Relaxed surfaces of RbKPt (Pnma)

Miller indices refer to the conventional cell with roughly a = 8.4 Å, b = 5.0 Å, c = 9.2 Å. A slab's termination, or an adsorbate's site, needn't be the most stable one. Unless it was free, the lattice is the bulk crystal's, which may come from another functional.

A (100) slab (8 K, 8 Pt and 8 Rb atoms), relaxed in r2SCAN+rVV10:
24
Lattice="5.0179 0 0 0 9.574 0 0 0 31.8485" pbc="T T F"
Rb 1.254 3.11 8.187
K 1.254 8.752 8.751
Pt 3.763 1.213 9.466
Pt 1.254 5.908 10.009
K 3.763 4.244 10.664
Rb 3.763 7.944 11.513
Rb 1.254 1.779 11.992
K 1.254 5.53 13.162
Pt 3.763 3.705 13.831
Pt 1.254 8.569 13.925
K 3.763 0.701 14.707
Rb 3.763 6.565 15.727
Rb 1.254 3.009 16.122
K 1.254 8.873 17.142
Pt 3.763 1.005 17.924
Pt 1.254 5.869 18.018
K 3.763 4.044 18.687
Rb 3.763 7.795 19.856
Rb 1.254 1.63 20.336
K 1.254 5.33 21.184
Pt 3.763 3.666 21.839
Pt 1.254 8.361 22.383
K 3.763 0.822 23.098
Rb 3.763 6.464 23.662

A (001) slab (8 K, 8 Pt and 8 Rb atoms), relaxed in r2SCAN+rVV10:
24
Lattice="5.0179 0 0 0 8.1666 0 0 0 33.7332" pbc="T T F"
Rb 1.254 3.831 8.052
Pt 3.763 2.075 8.88
K 3.763 7.133 8.88
K 1.254 1.183 10.496
Pt 1.254 6.169 10.614
Rb 3.763 3.967 11.517
Rb 3.763 8.038 12.734
Pt 1.254 2.142 13.491
K 1.254 5.364 13.716
K 3.763 2.854 15.223
Pt 3.763 6.057 15.486
Rb 1.254 0.191 16.249
Rb 1.254 4.274 17.485
Pt 3.763 1.973 18.247
K 3.763 6.938 18.51
K 1.254 1.28 20.017
Pt 1.254 6.225 20.242
Rb 3.763 3.954 20.999
Rb 3.763 8.051 22.216
Pt 1.254 2.086 23.119
K 1.254 5.267 23.238
K 3.763 3.05 24.853
Pt 3.763 6.158 24.853
Rb 1.254 7.915 25.681

A (102) slab (12 K, 12 Pt and 12 Rb atoms), relaxed in r2SCAN+rVV10:
36
Lattice="5.0179 0 0 0 18.9324 0 0 0 28.2418" pbc="T T F"
K 1.254 18.485 8.111
Rb 3.763 3.297 8.675
K 3.763 11.437 8.722
Rb 3.763 7.43 9.245
Pt 3.763 0.183 9.695
Pt 1.254 9.686 9.815
Pt 1.254 4.871 10.078
Pt 3.763 14.107 10.388
Rb 1.254 16.146 10.734
K 1.254 12.516 11.245
Rb 1.254 1.72 11.612
K 1.254 7.483 12.031
K 3.763 4.604 12.062
Rb 3.763 10.252 12.497
K 3.763 18.143 12.797
Rb 3.763 14.299 13.601
Pt 3.763 7.163 13.895
Pt 3.763 2.181 14.091
Pt 1.254 16.751 14.151
Pt 1.254 11.769 14.347
Rb 1.254 4.633 14.641
K 1.254 0.79 15.445
Rb 1.254 8.681 15.744
K 3.763 11.449 16.211
K 1.254 14.328 16.18
Rb 3.763 17.213 16.63
K 3.763 6.417 16.996
Rb 3.763 2.787 17.508
Pt 1.254 4.825 17.853
Pt 3.763 14.061 18.164
Pt 3.763 9.247 18.427
Pt 1.254 18.75 18.546
Rb 1.254 11.502 18.997
K 1.254 7.496 19.52
Rb 1.254 15.635 19.567
K 3.763 0.447 20.13

A (112) slab (16 K, 16 Pt and 16 Rb atoms), relaxed in r2SCAN+rVV10:
48
Lattice="9.5851 0 0 -4.3312 12.8365 0 0 0 27.1597" pbc="T T F"
K 8.198 2.147 7.742
Pt 5.798 9.403 8.329
Rb -1.3 11.788 8.302
K 5.063 6.477 8.352
Pt 1.907 12.765 8.437
Rb 1.05 4.75 8.604
Rb 2.499 9.496 8.931
K -1.221 7.925 8.964
Rb 4.688 2.553 9.413
Pt 1.391 1.699 9.46
Pt 7.526 4.842 9.52
K 4.786 12.028 9.547
Pt 2.817 6.475 10.68
Pt -0.506 9.83 11.339
K 1.395 12.303 11.386
Rb 5.793 8.861 11.58
Rb 8.191 2.175 11.689
K 2.214 3.553 11.867
K 5.53 5.165 11.99
Rb -0.431 6.343 12.207
Rb -2.213 12.684 12.262
K 2.237 8.926 12.736
Pt 4.165 11.554 12.737
Pt 4.913 2.137 12.848
Pt 0.341 3.559 14.312
Pt 6.343 6.978 14.422
K -1.315 9.606 14.423
Rb 3.135 5.848 14.897
Rb 1.353 12.189 14.952
K 9.309 0.53 15.169
K 3.04 2.143 15.293
Rb 6.648 3.521 15.471
Rb 4.715 9.671 15.58
K -0.472 6.229 15.773
Pt 1.429 8.703 15.821
Pt -1.894 12.057 16.479
Pt 7.313 0.854 17.64
K 5.722 6.505 17.613
Rb 0.566 3.143 17.747
Pt 3.863 3.997 17.699
Rb -1.576 9.036 18.229
K 2.144 10.607 18.196
Rb 4.204 0.946 18.555
Pt -0.984 5.767 18.723
Pt 4.71 9.13 18.83
K 5.445 12.055 18.808
Rb 2.223 6.744 18.858
K 6.641 3.549 19.417

A (201) slab (12 K, 12 Pt and 12 Rb atoms), relaxed in r2SCAN+rVV10:
36
Lattice="5.0179 0 0 0 20.8168 0 0 0 26.2493" pbc="T T F"
K 3.763 8.438 7.561
K 1.254 3.91 7.973
Pt 1.254 6.905 8.171
Rb 1.254 11.859 8.586
Rb 1.254 0.239 8.976
Pt 1.254 14.989 9.355
Pt 3.763 2.362 9.535
Rb 3.763 17.197 9.645
Rb 3.763 5.782 10.254
Pt 3.763 10.565 10.515
K 3.763 13.714 10.568
K 1.254 8.65 10.672
Pt 1.254 19.079 11.639
K 3.763 0.106 11.803
Rb 1.254 2.911 12.017
K 1.254 15.98 12.273
Pt 1.254 6.208 12.629
Rb 1.254 12.133 12.715
Rb 3.763 8.683 13.534
Pt 3.763 14.609 13.62
K 3.763 4.837 13.977
Rb 3.763 17.906 14.232
K 1.254 20.71 14.446
Pt 3.763 1.738 14.61
K 3.763 12.167 15.578
K 1.254 7.103 15.682
Pt 1.254 10.251 15.735
Rb 1.254 15.034 15.995
Rb 1.254 3.619 16.604
Pt 1.254 18.455 16.714
Pt 3.763 5.828 16.894
Rb 3.763 20.578 17.273
Rb 3.763 8.958 17.663
Pt 3.763 13.912 18.079
K 3.763 16.907 18.276
K 1.254 12.379 18.688
